Relaxed structures from a DFT study of interstitial O at the basal ⟨a⟩ edge dislocation in Co (P63/mmc)

They can include metastable forms and reference structures, such as a clean host or a free molecule. Learned potentials proposed many of the starting structures, and made any amorphous part.

The defect in the dipole's cell (Co744O, net moment 1234.8 μB), relaxed in RPBE with the first 500 atoms held:
745
Lattice="39.1538 0 0 0.0682 24.4975 2.1788 0 0 8.7151" pbc="T T T"
Co 9.427 5.296 0.511
Co 12.111 5.293 0.528
Co 4.012 5.225 0.642
Co 6.728 5.303 0.561
Co 14.832 5.261 0.603
Co 38.115 0.956 0.746
Co 1.569 1.085 0.725
Co 17.309 1.12 0.718
Co 4.181 1.202 0.7
Co 14.694 1.227 0.691
Co 6.795 1.272 0.68
Co 9.428 1.291 0.673
Co 12.07 1.279 0.676
Co 30.311 4.782 0.713
Co 32.853 4.818 0.712
Co 22.678 4.904 0.705
Co 35.397 4.888 0.71
Co 20.113 5.01 0.694
Co 37.952 4.985 0.704
Co 1.378 5.101 0.686
Co 17.511 5.135 0.667
Co 35.516 0.841 0.763
Co 5.88 9.446 0.857
Co 10.704 9.447 0.927
Co 8.297 9.457 0.914
Co 13.114 9.45 0.887
Co 8.098 3.301 1.234
Co 10.758 3.294 1.22
Co 2.815 3.167 1.345
Co 16.056 3.208 1.316
Co 5.452 3.277 1.287
Co 13.414 3.287 1.257
Co 34.178 2.823 1.438
Co 36.756 2.914 1.421
Co 0.197 3.033 1.391
Co 18.688 3.068 1.37
Co 26.546 6.84 1.409
Co 29.05 6.818 1.407
Co 31.555 6.834 1.409
Co 24.046 6.899 1.417
Co 34.058 6.886 1.416
Co 21.556 6.989 1.432
Co 36.555 6.968 1.428
Co 39.034 7.077 1.449
Co 31.516 10.929 1.363
Co 33.972 10.98 1.388
Co 36.426 11.074 1.426
Co 36.335 15.195 1.408
Co 19.091 7.109 1.463
Co 2.326 7.209 1.496
Co 16.668 7.256 1.538
Co 19.27 11.233 1.478
Co 38.873 11.199 1.466
Co 2.159 11.333 1.507
Co 16.831 11.371 1.524
Co 38.774 15.333 1.453
Co 2.073 15.455 1.482
Co 4.541 15.55 1.504
Co 16.923 15.485 1.489
Co 7.018 15.61 1.521
Co 9.498 15.634 1.53
Co 11.977 15.621 1.527
Co 14.454 15.571 1.511
Co 4.726 7.351 1.606
Co 4.603 11.448 1.552
Co 7.053 11.51 1.598
Co 9.497 11.519 1.625
Co 11.937 11.513 1.614
Co 14.385 11.471 1.573
Co 7.105 7.394 1.748
Co 14.284 7.38 1.679
Co 9.499 7.357 1.81
Co 11.901 7.366 1.789
Co 8.084 5.301 2.708
Co 10.768 5.293 2.689
Co 13.466 5.29 2.739
Co 2.685 5.163 2.847
Co 16.184 5.202 2.819
Co 5.364 5.279 2.782
Co 24.104 8.946 2.848
Co 26.58 8.887 2.831
Co 29.059 8.865 2.824
Co 31.539 8.88 2.83
Co 34.017 8.931 2.846
Co 36.408 13.135 2.837
Co 36.248 17.255 2.838
Co 36.815 0.895 2.934
Co 0.264 1.021 2.915
Co 2.875 1.147 2.892
Co 5.487 1.244 2.867
Co 16.001 1.18 2.883
Co 8.109 1.286 2.854
Co 10.75 1.288 2.852
Co 13.384 1.26 2.861
Co 29.041 4.779 2.891
Co 31.582 4.795 2.891
Co 34.124 4.849 2.89
Co 23.953 4.862 2.887
Co 36.673 4.933 2.886
Co 0.084 5.042 2.875
Co 21.398 4.954 2.88
Co 18.818 5.07 2.862
Co 21.639 9.041 2.872
Co 36.488 9.019 2.867
Co 38.945 9.135 2.894
Co 19.189 9.169 2.905
Co 2.234 9.27 2.934
Co 38.848 13.268 2.879
Co 2.138 13.397 2.919
Co 16.854 13.429 2.932
Co 38.682 17.392 2.898
Co 2 17.507 2.923
Co 4.494 17.596 2.936
Co 14.507 17.618 2.94
Co 6.996 17.656 2.944
Co 9.501 17.681 2.947
Co 12.005 17.668 2.946
Co 1.774 21.559 2.94
Co 4.356 21.657 2.92
Co 6.929 21.723 2.91
Co 12.077 21.736 2.91
Co 14.652 21.68 2.919
Co 9.502 21.751 2.907
Co 16.754 9.315 2.956
Co 4.665 9.403 2.997
Co 14.325 9.43 3.032
Co 4.591 13.5 2.958
Co 14.402 13.522 2.971
Co 7.047 13.562 2.987
Co 9.499 13.581 2.998
Co 11.949 13.57 2.994
Co 38.328 21.434 2.974
Co 9.501 9.449 3.107
Co 7.091 9.462 3.068
Co 11.908 9.45 3.091
Co 6.774 3.299 3.437
Co 9.428 3.297 3.399
Co 12.088 3.293 3.412
Co 1.503 3.099 3.549
Co 17.375 3.14 3.523
Co 4.133 3.23 3.496
Co 14.736 3.26 3.465
Co 32.892 2.789 3.622
Co 35.466 2.864 3.609
Co 19.995 3.001 3.57
Co 38.051 2.971 3.586
Co 27.798 6.824 3.586
Co 30.302 6.821 3.586
Co 22.799 6.94 3.602
Co 25.295 6.865 3.591
Co 32.807 6.855 3.591
Co 35.308 6.923 3.6
Co 20.319 7.046 3.622
Co 37.798 7.02 3.615
Co 1.109 7.141 3.646
Co 32.744 10.949 3.552
Co 35.2 11.022 3.585
Co 37.65 11.134 3.625
Co 20.49 11.164 3.634
Co 37.553 15.265 3.612
Co 0.845 15.397 3.647
Co 3.142 19.59 3.646
Co 15.861 19.616 3.647
Co 5.689 19.667 3.643
Co 8.231 19.712 3.642
Co 10.772 19.718 3.642
Co 13.314 19.685 3.644
Co 36.955 23.383 3.635
Co 0.411 23.512 3.613
Co 3.012 23.633 3.595
Co 5.606 23.722 3.579
Co 13.402 23.739 3.573
Co 15.998 23.662 3.589
Co 8.2 23.768 3.565
Co 10.802 23.773 3.561
Co 17.873 7.18 3.671
Co 3.531 7.281 3.721
Co 0.939 11.266 3.665
Co 18.051 11.304 3.68
Co 3.38 11.396 3.708
Co 15.61 11.429 3.727
Co 3.305 15.506 3.672
Co 15.69 15.533 3.68
Co 5.779 15.585 3.692
Co 8.258 15.627 3.706
Co 10.738 15.632 3.709
Co 13.216 15.601 3.699
Co 37.147 19.369 3.677
Co 0.583 19.487 3.654
Co 15.473 7.331 3.782
Co 5.828 11.487 3.755
Co 8.277 11.519 3.794
Co 10.717 11.517 3.803
Co 13.16 11.499 3.775
Co 5.916 7.396 3.861
Co 13.095 7.382 3.925
Co 8.299 7.373 3.97
Co 10.701 7.354 3.988
Co 6.728 5.302 4.919
Co 9.427 5.296 4.868
Co 12.111 5.294 4.886
Co 14.694 1.227 5.049
Co 6.795 1.272 5.037
Co 9.428 1.291 5.031
Co 12.07 1.279 5.034
Co 1.378 5.101 5.043
Co 17.511 5.135 5.024
Co 4.011 5.226 4.999
Co 14.831 5.261 4.96
Co 25.342 8.911 5.017
Co 27.82 8.871 5.004
Co 30.299 8.868 5.004
Co 32.779 8.901 5.016
Co 22.87 8.989 5.038
Co 35.254 8.971 5.035
Co 35.186 13.076 4.993
Co 37.628 13.2 5.037
Co 35.516 0.841 5.121
Co 38.115 0.956 5.104
Co 1.569 1.085 5.083
Co 17.309 1.12 5.075
Co 4.181 1.202 5.058
Co 30.311 4.782 5.07
Co 32.853 4.818 5.07
Co 22.678 4.904 5.063
Co 35.397 4.888 5.068
Co 20.113 5.01 5.052
Co 37.952 4.985 5.061
Co 20.412 9.102 5.065
Co 37.719 9.074 5.058
Co 1.014 9.201 5.09
Co 17.97 9.241 5.106
Co 3.45 9.34 5.14
Co 0.915 13.334 5.078
Co 18.077 13.368 5.088
Co 3.363 13.453 5.117
Co 15.628 13.481 5.131
Co 37.459 17.326 5.054
Co 0.76 17.452 5.092
Co 3.245 17.555 5.109
Co 5.744 17.63 5.119
Co 13.257 17.647 5.123
Co 15.755 17.58 5.113
Co 8.248 17.673 5.125
Co 10.753 17.679 5.126
Co 0.477 21.499 5.134
Co 3.067 21.612 5.108
Co 15.941 21.639 5.106
Co 5.642 21.695 5.093
Co 8.215 21.742 5.087
Co 10.789 21.749 5.087
Co 13.364 21.713 5.092
Co 5.88 9.446 5.214
Co 15.539 9.382 5.171
Co 13.114 9.45 5.245
Co 5.819 13.536 5.153
Co 8.274 13.576 5.174
Co 10.724 13.579 5.176
Co 13.175 13.552 5.164
Co 37.018 21.367 5.176
Co 10.704 9.447 5.285
Co 8.297 9.457 5.272
Co 5.452 3.278 5.645
Co 8.099 3.301 5.591
Co 10.759 3.294 5.577
Co 13.414 3.287 5.615
Co 0.197 3.033 5.748
Co 18.688 3.068 5.727
Co 2.815 3.167 5.703
Co 16.056 3.208 5.674
Co 31.516 10.929 5.72
Co 33.972 10.98 5.746
Co 6.902 23.75 5.75
Co 9.5 23.775 5.739
Co 12.103 23.761 5.744
Co 34.178 2.823 5.795
Co 36.756 2.914 5.778
Co 26.546 6.84 5.767
Co 29.05 6.818 5.765
Co 31.555 6.834 5.767
Co 24.046 6.899 5.774
Co 34.058 6.886 5.774
Co 21.556 6.989 5.789
Co 36.555 6.968 5.786
Co 19.091 7.109 5.82
Co 39.034 7.077 5.806
Co 36.426 11.074 5.784
Co 19.27 11.233 5.835
Co 38.873 11.199 5.823
Co 36.335 15.195 5.766
Co 38.774 15.333 5.81
Co 2.073 15.455 5.839
Co 16.923 15.485 5.847
Co 38.447 19.429 5.842
Co 1.865 19.542 5.828
Co 4.416 19.633 5.823
Co 6.96 19.694 5.821
Co 9.501 19.72 5.82
Co 12.043 19.706 5.822
Co 14.587 19.655 5.824
Co 38.261 23.447 5.803
Co 1.712 23.575 5.783
Co 4.309 23.683 5.766
Co 14.7 23.706 5.76
Co 2.326 7.209 5.854
Co 16.668 7.256 5.895
Co 2.159 11.333 5.865
Co 4.603 11.448 5.91
Co 16.831 11.371 5.882
Co 14.385 11.471 5.93
Co 4.541 15.55 5.861
Co 7.018 15.61 5.879
Co 9.498 15.634 5.888
Co 11.977 15.621 5.884
Co 14.454 15.571 5.869
Co 4.726 7.352 5.964
Co 14.284 7.38 6.036
Co 7.053 11.51 5.956
Co 9.497 11.519 5.982
Co 11.937 11.513 5.972
Co 7.105 7.393 6.106
Co 11.901 7.366 6.147
Co 9.498 7.357 6.167
Co 10.768 5.293 7.047
Co 5.364 5.28 7.14
Co 8.084 5.301 7.065
Co 13.467 5.29 7.097
Co 2.875 1.147 7.249
Co 5.487 1.244 7.225
Co 16.001 1.18 7.24
Co 8.109 1.286 7.211
Co 10.75 1.288 7.21
Co 13.385 1.26 7.218
Co 29.041 4.779 7.249
Co 31.582 4.795 7.249
Co 34.124 4.849 7.248
Co 23.953 4.862 7.244
Co 36.673 4.933 7.244
Co 0.084 5.042 7.233
Co 21.398 4.954 7.237
Co 18.818 5.07 7.22
Co 2.685 5.163 7.205
Co 16.184 5.202 7.176
Co 24.104 8.946 7.205
Co 26.58 8.887 7.188
Co 29.059 8.865 7.181
Co 31.539 8.88 7.188
Co 34.017 8.931 7.204
Co 21.639 9.041 7.229
Co 36.488 9.019 7.225
Co 36.408 13.135 7.194
Co 38.848 13.268 7.237
Co 36.248 17.255 7.195
Co 36.815 0.895 7.292
Co 0.264 1.021 7.273
Co 38.945 9.135 7.252
Co 19.189 9.169 7.262
Co 2.234 9.27 7.291
Co 16.754 9.314 7.314
Co 2.138 13.397 7.276
Co 16.854 13.429 7.289
Co 4.591 13.5 7.315
Co 14.402 13.522 7.328
Co 7.047 13.562 7.345
Co 38.682 17.392 7.256
Co 2 17.507 7.28
Co 4.494 17.596 7.293
Co 14.507 17.618 7.297
Co 6.996 17.656 7.302
Co 9.501 17.681 7.305
Co 12.005 17.668 7.304
Co 38.328 21.434 7.332
Co 1.774 21.558 7.298
Co 4.356 21.658 7.278
Co 6.929 21.723 7.268
Co 12.077 21.736 7.267
Co 14.652 21.68 7.276
Co 9.502 21.751 7.265
Co 4.665 9.403 7.354
Co 14.325 9.43 7.389
Co 7.091 9.461 7.426
Co 11.908 9.45 7.449
Co 9.499 13.581 7.356
Co 11.949 13.57 7.351
Co 9.501 9.449 7.464
Co 6.773 3.299 7.794
Co 9.428 3.296 7.756
Co 12.088 3.293 7.769
Co 14.736 3.26 7.823
Co 19.995 3.001 7.927
Co 38.051 2.971 7.944
Co 1.503 3.099 7.906
Co 17.375 3.14 7.881
Co 4.133 3.23 7.853
Co 27.798 6.824 7.944
Co 30.302 6.821 7.944
Co 25.295 6.865 7.948
Co 32.807 6.855 7.948
Co 32.744 10.949 7.909
Co 35.2 11.022 7.943
Co 5.605 23.722 7.937
Co 13.402 23.739 7.93
Co 15.998 23.662 7.947
Co 8.2 23.768 7.922
Co 10.802 23.773 7.919
Co 32.892 2.789 7.979
Co 35.466 2.864 7.967
Co 22.799 6.94 7.959
Co 35.308 6.923 7.958
Co 20.319 7.046 7.98
Co 37.798 7.02 7.973
Co 1.109 7.141 8.003
Co 17.873 7.18 8.028
Co 37.65 11.134 7.982
Co 20.49 11.164 7.992
Co 0.939 11.266 8.022
Co 18.051 11.304 8.037
Co 37.553 15.265 7.969
Co 0.845 15.397 8.005
Co 3.305 15.506 8.03
Co 15.69 15.532 8.037
Co 5.779 15.585 8.049
Co 37.147 19.368 8.035
Co 0.583 19.487 8.012
Co 3.142 19.59 8.003
Co 15.861 19.616 8.005
Co 5.689 19.667 8
Co 8.231 19.712 7.999
Co 10.772 19.718 8
Co 13.314 19.685 8.001
Co 36.955 23.383 7.993
Co 0.411 23.512 7.971
Co 3.012 23.633 7.953
Co 3.531 7.281 8.078
Co 15.473 7.33 8.139
Co 3.38 11.396 8.066
Co 15.61 11.429 8.085
Co 5.828 11.487 8.112
Co 13.16 11.5 8.132
Co 8.258 15.627 8.063
Co 10.738 15.632 8.067
Co 13.216 15.601 8.056
Co 5.916 7.397 8.218
Co 8.276 11.519 8.152
Co 10.717 11.517 8.16
Co 8.298 7.372 8.327
Co 10.701 7.354 8.346
Co 13.095 7.382 8.282
Co 35.186 13.076 9.35
Co 25.342 8.911 9.374
Co 27.82 8.871 9.362
Co 30.299 8.868 9.361
Co 32.779 8.901 9.373
Co 22.87 8.989 9.395
Co 35.254 8.971 9.392
Co 20.412 9.102 9.423
Co 37.719 9.074 9.416
Co 1.014 9.201 9.448
Co 37.628 13.2 9.395
Co 0.915 13.334 9.435
Co 18.077 13.368 9.446
Co 37.459 17.326 9.411
Co 0.76 17.452 9.449
Co 5.642 21.695 9.45
Co 8.215 21.742 9.444
Co 10.789 21.749 9.444
Co 13.364 21.713 9.449
Co 17.97 9.241 9.464
Co 3.45 9.34 9.498
Co 15.539 9.382 9.529
Co 3.363 13.453 9.475
Co 5.819 13.536 9.511
Co 15.628 13.481 9.489
Co 8.274 13.576 9.531
Co 10.724 13.579 9.534
Co 13.175 13.551 9.521
Co 3.245 17.555 9.466
Co 5.744 17.63 9.477
Co 13.257 17.647 9.48
Co 15.755 17.58 9.471
Co 8.248 17.673 9.482
Co 10.753 17.679 9.484
Co 37.018 21.367 9.533
Co 0.477 21.499 9.492
Co 3.066 21.612 9.465
Co 15.941 21.639 9.463
Co 1.712 23.575 10.14
Co 4.309 23.683 10.124
Co 6.902 23.75 10.108
Co 14.7 23.706 10.117
Co 9.5 23.776 10.097
Co 12.103 23.761 10.102
Co 38.447 19.429 10.2
Co 1.865 19.542 10.185
Co 4.416 19.632 10.18
Co 6.96 19.694 10.178
Co 9.501 19.72 10.178
Co 12.043 19.706 10.179
Co 14.587 19.655 10.181
Co 38.261 23.447 10.16
Co 19.915 0.997 0.735
Co 25.228 4.825 0.708
Co 27.769 4.781 0.709
Co 27.718 0.708 0.779
Co 30.325 0.723 0.789
Co 25.126 0.759 0.765
Co 32.924 0.764 0.778
Co 22.521 0.874 0.754
Co 29.026 2.739 1.444
Co 23.884 2.835 1.425
Co 26.456 2.761 1.44
Co 31.602 2.765 1.444
Co 21.295 2.944 1.404
Co 26.612 10.932 1.369
Co 29.066 10.908 1.36
Co 24.159 10.998 1.398
Co 21.712 11.106 1.436
Co 24.263 15.128 1.357
Co 33.913 15.07 1.352
Co 21.826 15.237 1.42
Co 19.382 15.365 1.46
Co 28.04 19.154 1.765
Co 29.14 17.09 2.588
Co 31.511 17.092 2.613
Co 29.078 12.953 2.743
Co 26.748 17.017 2.656
Co 33.87 17.12 2.73
Co 26.631 12.974 2.764
Co 31.519 12.974 2.755
Co 33.966 13.027 2.794
Co 24.18 13.053 2.801
Co 21.739 13.17 2.848
Co 24.345 17.132 2.779
Co 23.821 0.813 2.937
Co 34.221 0.799 2.949
Co 21.215 0.935 2.92
Co 18.609 1.063 2.904
Co 26.499 4.798 2.887
Co 19.301 13.303 2.889
Co 21.924 17.297 2.855
Co 19.474 17.423 2.899
Co 16.998 17.53 2.924
Co 19.792 21.48 2.938
Co 17.217 21.593 2.925
Co 26.423 0.734 2.951
Co 29.022 0.709 2.966
Co 31.627 0.739 2.962
Co 22.395 21.349 2.969
Co 35.711 21.305 3.017
Co 25.063 21.203 3.101
Co 30.437 21.192 3.112
Co 33.082 21.211 3.068
Co 27.746 21.177 3.156
Co 27.84 10.915 3.542
Co 30.293 10.911 3.54
Co 25.465 15.033 3.514
Co 27.89 15.004 3.461
Co 30.295 15.015 3.461
Co 32.704 15.033 3.5
Co 27.742 2.746 3.622
Co 30.315 2.748 3.622
Co 25.17 2.795 3.612
Co 22.591 2.888 3.593
Co 22.934 11.049 3.597
Co 25.385 10.959 3.562
Co 35.126 15.126 3.563
Co 23.039 15.163 3.575
Co 20.605 15.304 3.62
Co 18.387 19.518 3.647
Co 23.805 23.296 3.626
Co 21.188 23.423 3.615
Co 18.587 23.554 3.603
Co 18.155 15.426 3.654
Co 34.517 19.249 3.731
Co 23.485 19.265 3.69
Co 20.931 19.405 3.655
Co 26.439 23.193 3.665
Co 29.09 23.193 3.663
Co 31.734 23.218 3.672
Co 34.348 23.279 3.659
Co 26.399 19.159 3.833
Co 31.828 19.189 3.818
Co 29.184 19.174 3.87
Co 27.923 17.099 4.758
Co 30.315 17.108 4.764
Co 32.686 17.09 4.841
Co 27.855 12.959 4.931
Co 30.295 12.965 4.925
Co 25.531 17.087 4.873
Co 25.403 13.001 4.964
Co 32.741 12.993 4.953
Co 22.96 13.106 5.006
Co 20.52 13.235 5.047
Co 23.129 17.219 5.002
Co 35.055 17.184 4.971
Co 27.719 0.709 5.138
Co 30.326 0.725 5.145
Co 25.122 0.763 5.121
Co 32.925 0.766 5.134
Co 22.516 0.882 5.107
Co 19.913 1 5.091
Co 25.228 4.824 5.066
Co 27.769 4.781 5.068
Co 20.702 17.363 5.061
Co 18.238 17.479 5.091
Co 21.082 21.419 5.128
Co 18.502 21.539 5.108
Co 34.398 21.249 5.221
Co 23.683 21.294 5.175
Co 26.4 21.141 5.325
Co 29.118 21.191 5.301
Co 31.767 21.199 5.271
Co 29.089 15.031 5.632
Co 26.613 10.931 5.729
Co 29.066 10.907 5.718
Co 26.676 15.015 5.655
Co 31.495 15.021 5.654
Co 24.254 15.103 5.727
Co 33.913 15.069 5.71
Co 29.027 2.739 5.803
Co 23.883 2.834 5.785
Co 26.456 2.761 5.798
Co 31.603 2.767 5.801
Co 21.293 2.947 5.762
Co 24.158 10.998 5.759
Co 21.71 11.105 5.795
Co 21.822 15.231 5.779
Co 19.381 15.365 5.817
Co 24.798 19.217 5.795
Co 22.206 19.345 5.843
Co 19.656 19.463 5.826
Co 17.12 19.568 5.825
Co 25.116 23.244 5.81
Co 27.761 23.186 5.837
Co 30.417 23.208 5.849
Co 33.044 23.245 5.846
Co 35.653 23.328 5.825
Co 22.49 23.369 5.801
Co 19.884 23.493 5.787
Co 17.29 23.614 5.774
Co 35.844 19.308 5.878
Co 27.858 19.166 5.97
Co 30.502 19.189 6.02
Co 33.172 19.205 5.953
Co 29.12 17.132 6.929
Co 26.755 17.053 6.973
Co 31.501 17.093 6.968
Co 26.626 12.982 7.125
Co 29.078 12.958 7.099
Co 31.517 12.976 7.114
Co 33.867 17.121 7.086
Co 24.35 17.179 7.112
Co 26.499 4.797 7.245
Co 33.966 13.027 7.152
Co 24.183 13.057 7.165
Co 21.742 13.172 7.207
Co 19.301 13.302 7.246
Co 21.926 17.298 7.216
Co 26.42 0.722 7.309
Co 29.019 0.709 7.327
Co 31.626 0.741 7.32
Co 23.826 0.813 7.301
Co 34.221 0.799 7.306
Co 21.217 0.937 7.279
Co 18.609 1.064 7.262
Co 19.475 17.422 7.256
Co 16.998 17.53 7.282
Co 22.37 21.362 7.325
Co 19.787 21.482 7.295
Co 17.216 21.593 7.283
Co 33.085 21.213 7.426
Co 24.96 21.282 7.374
Co 35.711 21.305 7.375
Co 27.809 21.207 7.46
Co 30.453 21.201 7.469
Co 26.234 19.296 7.715
Co 27.889 15.004 7.811
Co 30.29 15.033 7.816
Co 27.84 10.917 7.899
Co 30.292 10.912 7.897
Co 25.386 10.96 7.919
Co 32.703 15.034 7.858
Co 25.471 15.077 7.872
Co 35.125 15.126 7.92
Co 23.045 15.178 7.93
Co 27.74 2.743 7.979
Co 30.314 2.748 7.981
Co 25.172 2.792 7.97
Co 22.591 2.886 7.952
Co 22.934 11.05 7.955
Co 20.606 15.301 7.978
Co 18.156 15.425 8.011
Co 23.492 19.286 8.004
Co 20.933 19.406 8.006
Co 18.388 19.518 8.003
Co 26.429 23.186 8.011
Co 29.096 23.203 8.03
Co 31.736 23.226 8.029
Co 23.787 23.327 7.993
Co 34.348 23.281 8.016
Co 21.182 23.435 7.973
Co 18.586 23.555 7.961
Co 34.517 19.249 8.088
Co 29.185 19.201 8.178
Co 31.82 19.191 8.167
Co 27.955 17.025 9.136
Co 30.319 17.132 9.117
Co 32.687 17.092 9.198
Co 25.547 17.155 9.22
Co 25.402 13.007 9.319
Co 27.854 12.964 9.288
Co 30.297 12.964 9.279
Co 32.741 12.994 9.31
Co 35.055 17.184 9.328
Co 22.961 13.115 9.363
Co 20.521 13.236 9.405
Co 23.132 17.239 9.357
Co 20.7 17.361 9.416
Co 18.238 17.478 9.448
Co 23.674 21.314 9.528
Co 21.076 21.426 9.484
Co 18.5 21.54 9.467
O 26.347 19.141 9.591
Co 26.396 21.163 9.604
Co 31.769 21.201 9.627
Co 34.399 21.251 9.579
Co 29.128 21.2 9.655
Co 26.673 15.021 10.009
Co 29.092 15.018 9.991
Co 31.494 15.026 10.009
Co 19.882 23.496 10.146
Co 17.289 23.615 10.132
Co 22.166 19.347 10.192
Co 35.845 19.308 10.235
Co 19.647 19.464 10.184
Co 17.118 19.568 10.183
Co 25.125 23.208 10.182
Co 27.748 23.161 10.197
Co 30.419 23.213 10.211
Co 33.045 23.247 10.204
Co 35.653 23.329 10.183
Co 22.485 23.373 10.164
Co 33.18 19.206 10.307
Co 24.609 19.254 10.332
Co 30.529 19.186 10.378
